Relaxed structures from a DFT study of interstitial H in amorphous In-Ga-Zn oxide (In:Ga:Zn = 3:2:1)

They can include metastable forms and reference structures, such as a clean host or a free molecule. Learned potentials proposed many of the starting structures, and made any amorphous part.

A periodic cell (Ga24HIn36O102Zn12, charge +1), relaxed in r2SCAN:
175
Lattice="13.0706 0 0 0 13.0706 0 0 0 13.0706" pbc="T T T"
Ga 10.994 2.056 0.152
O 12.112 9.246 0.245
O 7.115 12.178 0.304
Ga 5.487 11.277 0.423
O 10.309 11.97 0.431
O 8.786 9.169 0.62
Zn 8.264 2.571 0.71
O 6.299 1.826 0.82
In 12.275 11.346 0.756
O 0.616 3.086 0.908
O 10.286 3.627 0.915
O 3.23 1.351 0.998
O 4.538 4.053 1.065
Ga 7.861 5.876 1.089
Zn 4.544 5.998 1.149
Zn 0.632 8.286 1.095
O 3.843 11.765 1.136
In 10.556 8.033 1.228
O 5.871 9.71 1.334
O 6.49 6.961 1.499
O 11.499 1.122 1.645
In 2.6 3.433 1.65
O 7.69 4.151 1.62
Ga 0.059 5.291 1.562
O 0.941 12.229 1.614
Ga 7.019 0.293 1.73
O 9.664 6.068 1.654
In 3.774 9.476 2.047
O 12.392 7.063 2.138
O 1.804 5.371 2.162
O 8.505 1.213 2.278
O 1.667 9.357 2.298
In 7.737 9.508 2.336
Ga 4.079 0.366 2.365
In 10.038 12.765 2.401
In 6.003 3.396 2.484
O 4.063 7.368 2.506
In 12.827 2.281 2.738
Ga 10.268 4.494 2.659
O 11.556 11.256 2.823
O 8.31 11.467 2.784
O 12.162 4.345 2.864
O 5.74 12.637 2.854
O 4.695 1.969 3.248
O 9.873 8.607 3.237
Ga 1.266 12.349 3.405
O 5.018 4.954 3.549
Zn 2.556 6.588 3.474
O 1.657 2.91 3.554
In 5.922 6.886 3.706
H 8.067 11.512 3.737
O 2.936 0.003 3.79
Ga 11.031 9.895 3.941
O 0.103 0.633 4.047
Ga 12.153 7.005 4.019
O 7.236 8.496 3.97
O 4.257 10.074 3.983
O 9.953 3.469 4.141
O 7.794 5.894 4.133
Ga 1.15 9.438 4.083
Zn 8.841 1.891 4.199
O 12.479 8.808 4.327
O 9.784 0.156 4.526
O 7.041 2.755 4.546
Ga 8.975 7.267 4.514
O 10.6 6.203 4.58
Zn 0.975 4.367 4.672
O 1.094 11.122 4.747
Zn 2.325 1.582 4.813
O 2.212 8.137 4.839
In 5.388 11.602 4.764
Ga 5.498 1.798 4.905
O 0.422 6.19 4.889
Ga 4.353 4.523 5.182
In 11.776 12.73 5.234
O 2.765 5.426 5.256
O 7.386 10.996 5.307
O 10.771 10.807 5.48
O 3.947 2.712 5.589
Zn 7.503 4.56 5.558
Zn 3.875 8.892 5.643
O 5.369 7.546 5.715
O 5.73 0.3 5.881
In 10.845 4.437 5.94
O 12.816 3.582 5.961
O 8.72 8.096 6.123
In 6.831 9.051 6.077
Ga 1.755 6.804 6.175
In 9.048 11.711 6.252
O 5.708 4.836 6.355
O 11.414 1.348 6.527
O 4.961 10.344 6.539
O 1.675 1.284 6.657
O 8.95 4.513 6.803
Ga 0.015 2.088 7.016
O 12.629 12.011 7.004
O 3.198 7.683 7.274
O 8.789 0.387 7.378
In 1.555 12.1 7.387
In 4.772 6.284 7.53
In 3.559 2.696 7.619
In 6.768 0.674 7.748
O 0.827 6.714 7.725
O 11.269 8.277 7.698
In 12.014 10.168 7.729
Ga 10.425 1.144 8.032
O 9.774 10.638 7.965
O 5.599 2.335 8.066
O 11.297 4.98 8.1
In 9.247 8.519 8.09
O 7.194 9.112 8.196
Ga 4.802 11.065 8.207
O 3.454 12.327 8.209
O 3.55 4.691 8.262
O 1.129 9.99 8.258
Zn 12.101 6.709 8.358
O 12.721 1.997 8.824
O 6.186 12.097 8.82
In 9.21 4.907 8.874
In 1.912 8.012 8.93
O 9.872 2.569 9.065
O 2.792 2.326 9.427
O 5.512 6.871 9.363
O 1.071 12.627 9.387
O 4.643 9.705 9.498
O 10.774 0.075 9.615
Ga 6.266 3.032 9.638
O 7.325 4.511 9.647
O 8.995 7.025 9.552
Ga 6.151 8.584 9.575
In 11.867 3.622 9.721
Zn 9.908 11.283 9.766
O 11.934 10.428 9.938
O 7.199 1.451 9.991
In 2.959 0.396 10.086
O 12.732 7.47 10.194
In 2.969 4.305 10.26
In 0.954 10.742 10.367
In 12.704 0.488 10.534
O 2.494 6.405 10.493
In 9.188 1.215 10.573
O 0.654 4.142 10.694
O 10.366 4.618 10.682
O 2.287 9.052 10.735
O 5.152 3.794 10.945
O 8.472 12.208 10.876
In 6.377 12.682 10.851
In 6.232 5.74 11.005
O 9.485 9.553 10.972
In 11.511 8.825 11.206
Ga 3.883 10.155 11.202
O 4.678 0.766 11.319
Ga 8.712 7.723 11.278
O 6.886 8.233 11.282
O 2.786 11.642 11.307
In 0.536 6.107 11.463
O 1.496 1.119 11.649
O 12.083 2.179 11.732
O 5.531 10.945 11.694
Ga 3.066 7.528 11.943
O 0.112 11.9 12.023
Ga 0.938 2.843 12.128
O 10.331 7.35 12.243
O 2.705 3.565 12.272
O 8.037 5.96 12.278
O 4.72 6.571 12.336
O 9.336 1.649 12.522
In 8.811 10.957 12.541
In 4.582 2.441 12.592
In 10.305 5.237 12.575
O 3.905 9.041 12.774
O 12.373 5.412 12.979
O 1.576 7.171 12.962
Zn 5.857 8.222 13.003
In 2.141 12.73 13.06

A periodic cell (Ga24HIn36O102Zn12, charge +1), relaxed in HSE06:
175
Lattice="13.0706 0 0 0 13.0706 0 0 0 13.0706" pbc="T T T"
Ga 10.98 2.059 0.14
O 12.098 9.242 0.244
O 7.111 12.146 0.346
Ga 5.476 11.268 0.42
O 10.303 11.99 0.422
Zn 8.236 2.55 0.699
O 8.791 9.194 0.653
In 12.257 11.346 0.722
O 6.276 1.81 0.828
O 0.644 3.05 0.903
O 10.27 3.636 0.883
O 3.227 1.352 0.989
O 4.504 4.041 1.075
Ga 7.857 5.865 1.07
Zn 0.623 8.293 1.085
O 3.853 11.784 1.138
Zn 4.551 5.993 1.151
In 10.539 8.032 1.237
O 5.857 9.702 1.335
O 6.485 6.941 1.498
O 11.472 1.148 1.642
O 7.655 4.142 1.588
Ga 0.052 5.31 1.574
O 0.934 12.205 1.571
Ga 7.007 0.282 1.744
In 2.589 3.418 1.674
O 9.653 6.058 1.654
O 1.799 5.361 2.15
O 12.375 7.063 2.139
In 3.79 9.456 2.074
O 8.499 1.2 2.266
O 1.697 9.317 2.299
In 7.719 9.529 2.341
Ga 4.068 0.37 2.364
In 10.044 12.765 2.402
In 5.985 3.392 2.472
O 4.069 7.359 2.528
Ga 10.264 4.468 2.622
In 12.828 2.274 2.715
O 12.15 4.326 2.837
O 11.534 11.227 2.768
O 8.313 11.464 2.812
O 5.732 12.674 2.895
O 9.884 8.585 3.245
O 4.666 1.989 3.252
Ga 1.239 12.354 3.365
Zn 2.535 6.585 3.475
O 1.632 2.909 3.569
O 5.047 4.958 3.554
In 5.94 6.891 3.707
O 2.894 0.026 3.755
H 8.085 11.506 3.763
Ga 11.034 9.896 3.921
O 0.047 0.61 3.99
Ga 12.154 7.016 4.025
O 7.224 8.515 3.963
O 4.284 10.094 3.982
O 9.923 3.51 4.135
Ga 1.153 9.438 4.072
Zn 8.845 1.901 4.174
O 7.797 5.917 4.167
O 12.483 8.816 4.312
O 9.804 0.177 4.506
O 7.027 2.751 4.537
Ga 8.994 7.273 4.525
O 10.625 6.232 4.647
Zn 0.949 4.361 4.699
O 1.085 11.124 4.691
Zn 2.308 1.57 4.829
O 0.47 6.212 4.83
In 5.415 11.604 4.776
Ga 5.491 1.794 4.888
O 2.223 8.161 4.855
Ga 4.348 4.528 5.164
In 11.776 12.729 5.24
O 2.766 5.421 5.267
O 7.394 11.007 5.334
O 10.747 10.829 5.432
O 3.947 2.712 5.613
Zn 7.491 4.558 5.57
Zn 3.893 8.905 5.637
O 5.389 7.556 5.72
O 5.722 0.311 5.886
In 10.816 4.454 5.947
O 12.771 3.585 5.975
O 8.722 8.122 6.116
In 6.84 9.058 6.077
Ga 1.774 6.82 6.168
In 9.066 11.691 6.266
O 5.677 4.836 6.365
O 4.971 10.355 6.541
O 1.568 1.194 6.601
O 11.404 1.308 6.553
O 8.942 4.522 6.826
Ga 13.059 2.081 7.016
O 12.624 11.939 6.977
O 3.213 7.68 7.283
O 8.793 0.357 7.387
In 1.525 12.146 7.393
In 4.801 6.32 7.532
In 3.741 2.808 7.649
In 6.785 0.662 7.733
O 0.831 6.749 7.707
O 11.271 8.271 7.698
In 12.04 10.138 7.771
O 9.792 10.621 7.967
Ga 10.42 1.125 8.054
O 5.727 2.374 8.074
O 11.291 4.976 8.113
In 9.256 8.514 8.073
O 7.21 9.111 8.19
Ga 4.783 11.073 8.204
O 3.422 12.31 8.22
O 3.602 4.748 8.32
O 1.133 9.985 8.284
Zn 12.11 6.706 8.367
O 12.709 1.999 8.829
O 6.157 12.124 8.81
In 9.222 4.921 8.889
In 1.925 8.018 8.921
O 9.87 2.539 9.09
O 2.833 2.334 9.354
O 5.561 6.883 9.357
O 1.055 12.635 9.39
O 9.015 7.041 9.55
O 4.663 9.718 9.502
O 10.773 0.052 9.632
Ga 6.172 8.603 9.578
Ga 6.338 3.025 9.69
In 11.861 3.615 9.722
O 7.361 4.519 9.688
Zn 9.904 11.254 9.777
O 7.214 1.429 10.031
O 11.951 10.392 9.955
In 2.946 0.414 10.066
O 12.703 7.437 10.222
In 2.958 4.298 10.265
In 0.961 10.749 10.362
In 12.698 0.482 10.543
O 2.484 6.402 10.496
In 9.192 1.173 10.585
O 0.647 4.135 10.699
O 10.377 4.615 10.686
O 2.293 9.052 10.721
In 6.358 12.68 10.834
O 8.45 12.186 10.889
O 5.184 3.782 10.959
In 6.223 5.737 11.003
O 9.503 9.555 11.006
In 11.51 8.807 11.222
Ga 3.879 10.162 11.196
O 4.666 0.779 11.291
Ga 8.71 7.726 11.274
O 6.901 8.273 11.283
O 2.777 11.646 11.301
In 0.543 6.097 11.468
O 1.505 1.114 11.632
O 12.09 2.163 11.739
O 5.515 10.971 11.693
Ga 3.062 7.533 11.935
O 0.095 11.903 12.001
Ga 0.944 2.831 12.124
O 2.715 3.546 12.234
O 8.021 5.979 12.266
O 4.718 6.57 12.329
O 10.315 7.349 12.264
O 9.332 1.66 12.508
In 4.568 2.432 12.589
In 10.323 5.248 12.566
In 8.81 10.961 12.557
O 3.912 9.041 12.755
O 1.571 7.181 12.948
O 12.384 5.403 12.984
Zn 5.853 8.215 12.995
In 2.148 12.732 13.048

A periodic cell (Ga24HIn36O102Zn12, charge -1), relaxed in r2SCAN:
175
Lattice="13.0706 0 0 0 13.0706 0 0 0 13.0706" pbc="T T T"
Ga 10.993 2.087 0.219
O 7.061 12.291 0.213
O 12.104 9.221 0.254
Ga 5.497 11.321 0.33
O 10.344 12.014 0.374
Zn 8.128 2.447 0.684
O 8.76 9.212 0.668
In 12.268 11.329 0.736
O 3.157 1.342 0.924
O 6.212 1.769 0.912
O 0.659 3.124 0.96
O 10.338 3.671 0.967
O 4.48 4.079 1.011
Ga 7.838 5.882 1.025
Zn 4.513 6.013 1.095
Zn 0.609 8.239 1.105
O 3.884 11.801 1.12
In 10.508 8.048 1.23
O 5.894 9.782 1.307
O 7.62 4.143 1.437
O 6.446 6.941 1.45
Ga 0.078 5.193 1.558
O 0.953 12.19 1.574
O 11.512 1.111 1.674
O 9.618 6.079 1.653
In 2.652 3.366 1.804
Ga 7.128 0.116 1.88
In 3.779 9.528 1.988
O 12.384 7.004 2.114
O 1.81 5.34 2.199
Ga 4.032 0.413 2.307
O 1.669 9.352 2.26
O 8.5 1.283 2.355
In 5.963 3.422 2.412
O 4.049 7.421 2.436
In 7.761 9.734 2.413
In 10.022 12.759 2.42
O 8.2 11.697 2.563
Ga 10.247 4.511 2.718
In 12.797 2.272 2.785
O 11.527 11.199 2.77
O 12.155 4.333 2.917
O 5.679 12.875 3.019
O 4.389 2.144 3.14
O 9.856 8.608 3.242
Zn 2.605 6.585 3.439
Ga 1.238 12.332 3.371
O 4.934 5.033 3.481
O 1.591 2.889 3.637
In 5.905 6.942 3.625
O 2.887 0.012 3.734
O 7.229 8.541 3.929
Ga 11.059 9.862 3.924
O 4.264 10.064 3.946
O 0.045 0.572 4.004
Ga 12.138 6.945 3.987
Ga 1.148 9.414 4.039
O 7.732 5.894 4.1
O 9.871 3.434 4.167
Zn 8.729 1.827 4.327
O 6.791 2.852 4.347
O 12.491 8.751 4.266
O 10.548 6.134 4.472
Ga 8.941 7.255 4.453
O 9.84 0.074 4.562
Ga 5.34 1.749 4.704
Zn 0.932 4.364 4.726
O 1.064 11.093 4.711
O 2.198 8.104 4.8
In 5.386 11.599 4.752
Zn 2.288 1.534 4.87
O 0.323 6.162 4.997
Ga 4.317 4.518 5.102
O 2.731 5.427 5.233
In 11.8 12.694 5.282
Zn 7.448 4.531 5.513
O 10.82 10.717 5.483
O 7.326 11.031 5.475
O 3.892 2.727 5.602
Zn 3.856 8.905 5.617
O 5.377 7.551 5.678
O 5.411 0.335 5.831
H 7.929 1.475 5.918
In 10.791 4.378 5.944
O 12.765 3.535 5.983
O 8.692 8.037 6.083
In 6.831 9.063 6.07
Ga 1.734 6.794 6.164
In 9.112 11.657 6.215
O 5.636 4.774 6.349
O 4.918 10.344 6.522
O 1.482 1.07 6.562
O 11.369 1.307 6.571
O 8.894 4.561 6.79
Ga 13.047 2.034 7.029
O 12.575 11.937 7.055
O 3.19 7.696 7.225
In 6.957 0.698 7.327
In 1.519 12.083 7.364
In 4.819 6.355 7.482
O 11.307 8.156 7.594
O 8.949 0.04 7.724
In 4.029 2.889 7.653
In 12.022 10.066 7.736
O 0.874 6.63 7.755
In 9.283 8.435 8.03
O 9.836 10.496 7.958
Ga 10.498 1.029 8.141
O 11.269 4.922 8.112
Ga 4.852 11.181 8.147
O 5.919 2.281 8.201
O 7.241 9.114 8.171
O 1.144 9.939 8.228
O 3.408 12.308 8.205
O 3.665 4.803 8.321
Zn 12.134 6.634 8.36
O 6.194 12.325 8.676
O 12.671 1.947 8.844
In 9.211 4.908 8.881
In 1.937 7.983 8.909
O 9.85 2.481 9.114
O 2.864 2.362 9.221
O 5.53 6.951 9.324
O 4.699 9.798 9.435
O 1.045 12.624 9.372
O 7.331 4.577 9.644
O 9.032 7.027 9.552
Ga 6.179 8.659 9.557
Zn 9.809 11.258 9.703
O 10.829 0.002 9.761
Ga 6.42 3.014 9.806
In 11.83 3.571 9.762
O 11.99 10.349 9.931
In 2.925 0.452 9.991
In 2.952 4.284 10.228
O 12.711 7.43 10.194
In 0.976 10.731 10.326
O 2.491 6.405 10.483
In 12.718 0.464 10.605
O 7.217 1.616 10.634
In 9.216 1.139 10.663
O 0.636 4.13 10.667
O 10.34 4.596 10.709
O 2.346 9.046 10.688
O 8.435 12.163 10.837
In 6.347 12.766 10.76
O 5.161 3.83 10.951
In 6.196 5.789 10.969
O 9.497 9.554 11.01
Ga 3.909 10.194 11.136
In 11.51 8.808 11.221
O 4.585 0.777 11.272
Ga 8.709 7.739 11.273
O 6.89 8.303 11.265
O 2.78 11.648 11.256
In 0.558 6.093 11.457
O 1.486 1.145 11.6
O 5.539 11.001 11.607
O 12.098 2.199 11.796
Ga 3.072 7.574 11.913
O 0.153 11.872 12.022
Ga 0.943 2.863 12.154
O 2.704 3.556 12.195
O 8.015 6.035 12.224
O 4.716 6.633 12.298
O 10.329 7.338 12.26
O 9.374 1.628 12.605
In 4.581 2.434 12.574
In 10.323 5.232 12.603
In 8.787 11 12.572
O 3.922 9.102 12.742
O 1.595 7.19 12.942
O 12.407 5.377 12.968
Zn 5.889 8.268 13.009
In 2.135 12.72 13.001

A periodic cell (Ga24HIn36O102Zn12, charge -1), relaxed in HSE06:
175
Lattice="13.0706 0 0 0 13.0706 0 0 0 13.0706" pbc="T T T"
Ga 10.976 2.075 0.202
O 12.091 9.212 0.257
Ga 5.492 11.32 0.334
O 7.075 12.251 0.268
O 10.335 12.018 0.381
Zn 8.076 2.403 0.656
O 8.774 9.233 0.691
In 12.252 11.323 0.714
O 3.151 1.342 0.921
O 6.175 1.766 0.898
O 10.334 3.673 0.918
O 0.678 3.107 0.953
O 4.449 4.074 1.024
Ga 7.838 5.857 1.003
Zn 4.531 6.011 1.098
Zn 0.605 8.236 1.095
O 3.888 11.81 1.12
In 10.495 8.038 1.241
O 5.887 9.775 1.303
O 7.605 4.122 1.417
O 6.457 6.921 1.45
O 0.942 12.172 1.547
Ga 0.068 5.207 1.577
O 11.484 1.134 1.676
O 9.612 6.057 1.651
In 2.64 3.36 1.818
Ga 7.14 0.069 1.922
In 3.797 9.511 2.003
O 12.373 7.003 2.127
O 1.799 5.332 2.206
Ga 4.033 0.415 2.3
O 8.491 1.263 2.339
O 1.699 9.315 2.254
In 5.949 3.411 2.399
In 7.747 9.736 2.406
In 10.028 12.753 2.429
O 4.068 7.414 2.456
O 8.214 11.68 2.625
Ga 10.232 4.459 2.658
O 11.515 11.183 2.736
In 12.806 2.262 2.759
O 12.131 4.309 2.891
O 5.672 12.873 3.03
O 4.384 2.143 3.144
O 9.876 8.586 3.248
Ga 1.228 12.335 3.342
Zn 2.608 6.577 3.445
O 4.969 5.033 3.492
O 1.573 2.888 3.641
In 5.933 6.943 3.63
O 2.865 0.031 3.705
O 7.221 8.563 3.926
Ga 11.065 9.864 3.91
O 4.284 10.077 3.941
O 0.021 0.559 3.972
Ga 12.143 6.963 4.003
Ga 1.161 9.41 4.024
O 7.749 5.922 4.128
O 9.837 3.482 4.159
Zn 8.738 1.841 4.304
O 6.785 2.848 4.333
O 12.502 8.765 4.259
Ga 8.969 7.265 4.476
O 9.86 0.104 4.553
O 10.58 6.183 4.569
Ga 5.339 1.751 4.7
Zn 0.916 4.355 4.746
O 1.078 11.089 4.66
O 2.211 8.116 4.811
In 5.395 11.598 4.761
Zn 2.289 1.529 4.871
O 0.364 6.173 4.96
Ga 4.329 4.52 5.1
O 2.744 5.423 5.241
In 11.809 12.69 5.28
O 10.792 10.748 5.44
Zn 7.454 4.536 5.516
O 7.316 11.044 5.512
O 3.904 2.734 5.613
Zn 3.875 8.904 5.609
O 5.398 7.558 5.687
O 5.4 0.334 5.82
H 7.892 1.487 5.926
In 10.775 4.423 5.94
O 12.721 3.539 5.992
O 8.696 8.074 6.084
In 6.837 9.071 6.072
Ga 1.752 6.801 6.16
In 9.114 11.662 6.204
O 5.633 4.783 6.357
O 1.447 1.067 6.548
O 4.91 10.353 6.525
O 11.386 1.251 6.605
O 8.898 4.567 6.806
Ga 13.03 2.041 7.04
O 12.612 11.865 7.004
O 3.21 7.684 7.233
In 6.939 0.696 7.317
In 1.513 12.108 7.389
In 4.835 6.361 7.488
O 11.307 8.172 7.619
O 8.927 0.035 7.703
In 4.066 2.919 7.656
O 0.874 6.681 7.743
In 12.044 10.056 7.786
In 9.288 8.453 8.022
O 9.856 10.505 7.955
Ga 10.467 1.012 8.144
O 11.263 4.934 8.127
Ga 4.837 11.182 8.147
O 5.932 2.284 8.207
O 7.247 9.115 8.168
O 3.391 12.303 8.224
O 3.688 4.811 8.338
O 1.158 9.941 8.264
Zn 12.14 6.646 8.379
O 6.176 12.334 8.663
O 12.69 1.97 8.858
In 9.213 4.931 8.888
In 1.963 7.996 8.901
O 9.855 2.458 9.126
O 2.879 2.366 9.193
O 5.562 6.951 9.321
O 4.715 9.809 9.447
O 1.035 12.63 9.383
O 9.037 7.046 9.545
Ga 6.191 8.665 9.557
O 7.345 4.571 9.653
Zn 9.786 11.247 9.708
Ga 6.435 3.01 9.814
In 11.821 3.573 9.757
O 10.823 13.062 9.759
In 2.912 0.471 9.993
O 12.017 10.319 9.956
In 2.943 4.276 10.214
O 12.673 7.394 10.234
In 0.985 10.736 10.338
O 2.489 6.402 10.477
In 12.708 0.465 10.604
O 7.221 1.599 10.621
In 9.211 1.121 10.661
O 0.622 4.131 10.68
O 10.336 4.587 10.708
O 2.358 9.043 10.682
In 6.329 12.772 10.73
O 8.415 12.156 10.847
O 5.178 3.824 10.955
In 6.187 5.773 10.962
O 9.51 9.559 11.029
Ga 3.91 10.203 11.141
O 4.58 0.795 11.245
In 11.504 8.793 11.236
Ga 8.701 7.741 11.266
O 6.904 8.345 11.263
O 2.77 11.649 11.266
In 0.575 6.087 11.464
O 1.483 1.136 11.599
O 5.525 11.042 11.611
O 12.099 2.18 11.799
Ga 3.078 7.576 11.904
O 0.136 11.878 12.012
Ga 0.947 2.855 12.149
O 2.71 3.538 12.156
O 7.987 6.047 12.208
O 4.721 6.631 12.291
O 10.304 7.338 12.277
O 9.362 1.627 12.586
In 4.564 2.432 12.571
In 10.355 5.243 12.586
In 8.79 11.003 12.578
O 3.936 9.101 12.728
O 1.603 7.195 12.931
O 12.421 5.39 12.979
Zn 5.892 8.257 13
In 2.131 12.722 13.001

A periodic cell (Ga24HIn36O102Zn12, charge +1), relaxed in r2SCAN:
175
Lattice="13.0706 0 0 0 13.0706 0 0 0 13.0706" pbc="T T T"
Ga 10.979 2.162 0.109
O 10.404 12.015 0.226
O 7.056 12.268 0.199
O 12.117 9.222 0.279
Ga 5.484 11.288 0.399
Zn 8.11 2.536 0.609
O 8.754 9.243 0.735
In 12.313 11.317 0.721
O 6.231 1.783 0.867
O 0.623 3.107 0.905
O 10.319 3.707 0.916
O 3.199 1.354 0.987
O 4.494 4.066 1.056
Ga 7.849 5.872 1.08
Zn 4.543 6.005 1.133
Zn 0.632 8.273 1.133
O 3.851 11.785 1.127
In 10.504 8.074 1.273
O 5.911 9.775 1.384
O 6.444 6.919 1.472
O 11.524 1.183 1.554
O 7.655 4.14 1.565
Ga 0.052 5.331 1.589
O 0.946 12.227 1.589
In 2.589 3.432 1.688
O 9.625 6.117 1.696
Ga 7.125 0.134 1.839
In 3.777 9.522 2.046
O 8.517 1.323 2.174
O 1.783 5.38 2.22
O 12.379 7.093 2.197
In 10.077 12.836 2.168
O 1.658 9.377 2.315
Ga 4.07 0.392 2.358
In 5.966 3.393 2.452
O 4.052 7.407 2.485
In 7.779 9.809 2.497
O 8.296 11.779 2.583
In 12.806 2.298 2.732
Ga 10.288 4.569 2.653
O 11.498 11.271 2.752
O 12.175 4.369 2.889
O 5.706 12.699 2.934
O 4.597 2.027 3.253
O 9.841 8.664 3.264
Ga 1.229 12.384 3.383
O 4.996 4.985 3.52
Zn 2.575 6.627 3.47
O 1.619 2.909 3.576
In 5.914 6.928 3.642
O 2.893 0.03 3.762
O 7.229 8.534 3.942
Ga 10.982 9.961 3.933
O 13.054 0.604 3.988
Zn 8.748 2.094 3.99
O 4.238 10.089 3.998
O 9.937 3.561 4.132
Ga 12.129 7.07 4.08
Ga 1.12 9.471 4.09
O 7.752 5.929 4.155
O 9.811 0.378 4.338
O 12.43 8.886 4.379
H 9.141 12.743 4.363
O 6.969 2.803 4.506
Ga 8.938 7.312 4.482
O 10.562 6.249 4.568
Zn 0.907 4.397 4.652
O 1.054 11.161 4.734
Zn 2.312 1.585 4.83
O 2.151 8.135 4.843
In 5.406 11.6 4.792
Ga 5.454 1.796 4.873
O 0.305 6.192 5.027
Ga 4.312 4.544 5.133
O 2.718 5.438 5.233
In 11.757 12.674 5.259
O 7.344 10.948 5.409
O 10.507 10.978 5.352
O 3.912 2.725 5.605
Zn 7.458 4.602 5.574
Zn 3.835 8.9 5.629
O 5.338 7.527 5.677
O 5.723 0.33 5.891
O 12.755 3.542 5.928
In 10.826 4.497 5.938
O 8.729 8.158 6.1
In 6.78 9.002 6.083
Ga 1.726 6.797 6.199
O 5.644 4.809 6.354
O 11.39 1.25 6.524
O 1.533 1.134 6.564
O 4.923 10.321 6.552
In 8.903 11.365 6.612
O 8.924 4.57 6.808
Ga 13.043 2.056 6.979
O 12.577 11.819 6.991
O 3.201 7.691 7.255
In 1.509 12.112 7.345
O 8.81 0.228 7.407
In 4.795 6.322 7.517
In 3.756 2.834 7.645
O 11.312 8.146 7.623
In 6.795 0.656 7.744
O 0.891 6.647 7.802
In 12.114 10.002 7.846
Ga 10.433 1.056 8.044
O 5.741 2.383 8.072
O 11.297 4.931 8.105
In 9.285 8.355 8.084
O 9.889 10.436 8.127
O 7.25 9.108 8.193
Ga 4.771 11.067 8.207
O 3.423 12.317 8.179
O 3.598 4.773 8.329
O 1.184 9.925 8.308
Zn 12.157 6.628 8.4
O 12.704 1.958 8.796
O 6.175 12.089 8.815
In 9.226 4.842 8.895
O 9.859 2.496 9.046
In 1.989 7.97 8.966
O 2.816 2.34 9.338
O 5.579 6.893 9.337
O 1.06 12.604 9.362
O 4.648 9.69 9.488
O 10.807 0.007 9.634
O 9.021 6.971 9.599
Ga 6.186 8.616 9.583
Ga 6.33 3.007 9.71
In 11.884 3.578 9.727
O 7.356 4.501 9.699
Zn 9.999 11.208 9.889
In 2.959 0.407 10.027
O 7.222 1.411 10.024
O 11.995 10.358 10.003
O 12.711 7.424 10.226
In 2.972 4.294 10.28
In 1.013 10.731 10.375
In 12.725 0.467 10.543
O 2.512 6.4 10.531
In 9.212 1.136 10.58
O 0.664 4.137 10.691
O 10.384 4.568 10.692
O 2.327 9.027 10.775
O 8.483 12.16 10.867
In 6.379 12.669 10.874
O 5.172 3.78 10.965
In 6.227 5.751 11.005
O 9.515 9.529 11.047
Ga 3.906 10.141 11.208
O 4.667 0.775 11.272
Ga 8.708 7.724 11.3
O 6.898 8.265 11.298
In 11.533 8.779 11.277
O 2.826 11.645 11.275
In 0.567 6.092 11.49
O 1.51 1.125 11.606
O 12.097 2.188 11.703
O 5.55 10.908 11.679
Ga 3.085 7.54 11.984
O 0.182 11.888 12.015
Ga 0.95 2.837 12.13
O 2.713 3.549 12.255
O 8.038 5.977 12.273
O 4.736 6.598 12.324
O 10.305 7.356 12.303
O 9.331 1.75 12.478
In 4.577 2.413 12.606
In 10.305 5.262 12.561
In 8.781 10.957 12.586
O 3.928 9.061 12.822
O 12.375 5.46 13.004
O 1.595 7.169 12.998
In 2.154 12.732 13.033
Zn 5.904 8.263 13.06
